Relaxed surfaces of Ca8SnN2 (Immm)

Miller indices refer to the conventional cell with roughly a = 4.9 Å, b = 10.7 Å, c = 11.8 Å. A slab's termination, or an adsorbate's site, needn't be the most stable one. Unless it was free, the lattice is the bulk crystal's, which may come from another functional.

A (001) slab (16 Ca, 4 N and 2 Sn atoms), relaxed in r2SCAN+rVV10:
22
Lattice="4.8904 0 0 0 10.5727 0 0 0 24.2435" pbc="T T F"
Ca 0 3.479 7.541
Ca 0 7.094 7.541
Ca 0 0 7.596
Sn 2.445 5.286 9.016
N 0 1.826 9.139
N 0 8.747 9.139
Ca 2.445 1.929 9.278
Ca 2.445 8.643 9.278
Ca 0 3.556 10.816
Ca 0 7.017 10.816
Ca 0 0 10.863
Ca 2.445 1.73 13.427
Ca 2.445 5.286 13.38
Ca 2.445 8.842 13.427
Ca 0 3.357 14.965
Ca 0 7.216 14.965
N 2.445 3.461 15.105
N 2.445 7.112 15.105
Sn 0 0 15.227
Ca 2.445 5.286 16.648
Ca 2.445 1.807 16.702
Ca 2.445 8.765 16.702

A (001) slab with Ca2 beyond the crystal's formula (34 Ca, 8 N and 4 Sn atoms), relaxed in r2SCAN+rVV10:
46
Lattice="4.8904 0 0 0 21.1454 0 0 0 29.5094" pbc="T T F"
Ca 0 0.039 8.026
Ca 2.445 12.383 10.122
Ca 2.445 1.777 10.222
Ca 2.445 5.259 10.232
Ca 2.445 8.752 10.155
Ca 2.445 15.878 10.193
Ca 2.445 19.37 10.178
Sn 0 10.57 11.597
N 2.445 14.032 11.72
Sn 0 0.002 11.785
N 2.445 3.493 11.827
N 2.445 7.11 11.762
N 2.445 17.65 11.78
Ca 0 3.35 11.928
Ca 0 7.208 11.896
Ca 0 13.932 11.855
Ca 0 17.794 11.88
Ca 2.445 8.843 13.431
Ca 2.445 12.306 13.396
Ca 2.445 1.737 13.496
Ca 2.445 5.287 13.501
Ca 2.445 15.859 13.474
Ca 2.445 19.401 13.455
Ca 0 0 16.035
Ca 0 10.573 16.009
Ca 0 14.122 16.014
Ca 0 3.553 16.114
Ca 0 7.016 16.079
Ca 0 17.603 16.054
Ca 2.445 8.651 17.614
Ca 2.445 12.509 17.582
Ca 2.445 19.21 17.629
Ca 2.445 1.927 17.654
N 0 8.749 17.747
N 0 12.366 17.682
Sn 2.445 15.857 17.725
N 0 19.354 17.73
N 0 1.827 17.79
Sn 2.445 5.289 17.912
Ca 0 10.6 19.277
Ca 0 14.082 19.288
Ca 0 17.634 19.331
Ca 0 21.126 19.316
Ca 0 3.476 19.387
Ca 0 7.107 19.355
Ca 2.445 15.82 21.483

A (001) slab with Ca14N4 beyond the crystal's formula (30 Ca, 8 N and 2 Sn atoms), relaxed in r2SCAN+rVV10:
40
Lattice="4.8904 0 0 0 21.1454 0 0 0 24.2435" pbc="T T F"
Ca 0 3.547 7.519
Ca 0 7.218 7.578
Ca 0 14.486 7.562
Ca 0 21.142 7.566
Ca 0 10.775 7.664
Ca 2.445 19.108 8.874
Sn 2.445 5.365 8.989
N 0 12.747 9.014
N 0 1.891 9.091
Ca 2.445 1.916 9.203
N 0 8.861 9.209
Ca 2.445 12.674 9.185
N 0 19.489 9.178
Ca 2.445 8.759 9.312
Ca 0 17.688 10.596
Ca 0 3.569 10.78
Ca 0 21.143 10.804
Ca 0 7.074 10.865
Ca 0 10.548 10.952
Ca 0 14.093 10.961
Ca 2.445 12.339 13.283
Ca 2.445 15.884 13.291
Ca 2.445 5.289 13.44
Ca 2.445 19.358 13.378
Ca 2.445 1.717 13.464
Ca 2.445 8.744 13.648
Ca 0 17.672 14.931
Ca 0 3.37 15.04
N 2.445 17.571 15.035
N 2.445 6.943 15.066
Ca 0 13.758 15.059
N 2.445 3.396 15.153
N 2.445 13.685 15.229
Sn 0 21.067 15.255
Ca 0 7.323 15.369
Ca 2.445 15.657 16.579
Ca 2.445 1.739 16.725
Ca 2.445 5.29 16.678
Ca 2.445 11.946 16.681
Ca 2.445 19.213 16.665
